Relaxed structures: P213 PdGa(100) on Fm-3m TiN(100)

2 cells of PdGa(100) on 5 of TiN(100), with [01-1] along [01-3]; the film is strained by −3.2% and −3.2% in the plane and +3.8% along its normal. The learned potential PET-MAD placed the film on the substrate, for up to three pairs of terminations. DFT then relaxed up to 6 Å on each side of the interface, with the rest of the substrate held and the rest of the film rigid, and the same atoms of each slab alone.

The strained slab of P213 PdGa(100) alone (20 Ga and 20 Pd atoms), relaxed in r2SCAN+rVV10:
40
Lattice="2.9929 5.9858 0 -5.9858 2.9929 0 0 0 24" pbc="T T F"
Ga -2.891 2.818 6.548
Ga 1.598 4.314 6.548
Pd -4.49 4.753 6.575
Pd -0.001 6.249 6.575
Ga -0.717 0.942 7.32
Ga -2.213 5.432 7.32
Pd -0.614 3.496 7.493
Pd -2.111 7.986 7.493
Pd -2.532 1.851 8.991
Ga -4.23 3.824 9.023
Ga 0.259 5.32 9.023
Pd -4.028 6.34 8.991
Ga -0.336 2.613 9.938
Ga -1.833 7.102 9.938
Pd -1.999 4.511 10.008
Pd 2.49 6.008 10.008
Ga -2.86 2.679 11.524
Ga 1.629 4.176 11.524
Pd -4.544 4.662 11.474
Pd -0.054 6.159 11.474
Ga -0.75 0.879 12.463
Pd -0.596 3.475 12.534
Ga -2.246 5.369 12.463
Pd -2.092 7.965 12.534
Pd -2.557 1.846 13.979
Ga -4.218 3.828 14.041
Ga 0.272 5.325 14.041
Pd -4.053 6.335 13.979
Ga -0.357 2.626 14.999
Pd -1.991 4.538 14.963
Pd 2.498 6.034 14.963
Ga -1.854 7.115 14.999
Pd -4.517 4.686 16.478
Pd -0.028 6.182 16.478
Ga -2.879 2.711 16.674
Ga 1.61 4.208 16.674
Pd -0.66 3.536 17.424
Pd -2.156 8.026 17.424
Ga -0.784 1.01 17.496
Ga -2.281 5.499 17.496
